Relaxed surfaces of Cu2MgSnSe4 (I-42m)

Miller indices refer to the conventional cell with roughly a = 5.8 Å, c = 11.3 Å. A slab's termination, or an adsorbate's site, needn't be the most stable one. Unless it was free, the lattice is the bulk crystal's, which may come from another functional.

A (001) slab with H added as an adsorbate (4 Cu, 1 H, 2 Mg, 8 Se and 2 Sn atoms, net moment 0.9 μB), relaxed in RPBE with the first 11 atoms held:
17
Lattice="5.9342 0 0 0 5.9342 0 0 0 26.0146" pbc="T T F"
Cu 0 2.967 7.098
Se 1.627 1.381 7.209
Se 4.307 4.554 7.209
Mg 0 0 8.804
Sn 2.967 2.967 8.834
Se 4.45 1.49 10.441
Se 1.485 4.444 10.441
Cu 2.967 0 11.755
Cu 0 2.967 11.76
Se 1.482 1.477 13.074
Se 4.452 4.458 13.074
Sn 5.668 0.236 14.729
Mg 2.813 3.158 14.725
Se 1.305 4.662 16.243
Cu 2.858 0.407 16.462
Se 4.086 2.283 16.972
H 3.105 2.864 17.939

A (001) slab with H added as an adsorbate (4 Cu, 1 H, 2 Mg, 8 Se and 2 Sn atoms, net moment 0.9 μB), relaxed in RPBE with the first 11 atoms held:
17
Lattice="5.9342 0 0 0 5.9342 0 0 0 26.0146" pbc="T T F"
Cu 0 2.967 7.098
Se 1.627 1.381 7.209
Se 4.307 4.554 7.209
Mg 0 0 8.804
Sn 2.967 2.967 8.834
Se 4.45 1.49 10.441
Se 1.485 4.444 10.441
Cu 2.967 0 11.755
Cu 0 2.967 11.76
Se 1.482 1.477 13.074
Se 4.452 4.458 13.074
Sn 5.901 0.016 14.666
Mg 2.988 3.021 14.793
Se 4.532 1.5 16.325
Se 1.193 4.316 16.288
H 4.067 4.231 16.402
Cu 3.184 5.526 16.434

A (001) slab with H added as an adsorbate (4 Cu, 1 H, 2 Mg, 8 Se and 2 Sn atoms), relaxed in RPBE with the first 11 atoms held:
17
Lattice="5.9342 0 0 0 5.9342 0 0 0 26.0146" pbc="T T F"
Cu 0 2.967 7.098
Se 1.627 1.381 7.209
Se 4.307 4.554 7.209
Mg 0 0 8.804
Sn 2.967 2.967 8.834
Se 4.45 1.49 10.441
Se 1.485 4.444 10.441
Cu 2.967 0 11.755
Cu 0 2.967 11.76
Se 1.482 1.477 13.074
Se 4.452 4.458 13.074
H 0.064 3.964 13.048
Mg 2.985 2.881 14.756
Sn 0.049 0.119 15.04
Se 1.563 4.283 16.451
Cu 3.036 0.078 16.553
Se 4.505 1.817 16.573

A (001) slab (4 Cu, 2 Mg, 8 Se and 2 Sn atoms), relaxed in RPBE with the first 11 atoms held:
16
Lattice="5.9342 0 0 0 5.9342 0 0 0 26.0146" pbc="T T F"
Cu 0 2.967 7.098
Se 1.627 1.381 7.209
Se 4.307 4.554 7.209
Mg 0 0 8.804
Sn 2.967 2.967 8.834
Se 4.45 1.49 10.441
Se 1.485 4.444 10.441
Cu 2.967 0 11.755
Cu 0 2.967 11.76
Se 1.482 1.477 13.074
Se 4.452 4.458 13.074
Sn 5.93 0.004 14.677
Mg 2.965 2.97 14.71
Se 4.606 1.6 16.3
Se 1.346 4.365 16.308
Cu 2.967 0.027 16.415
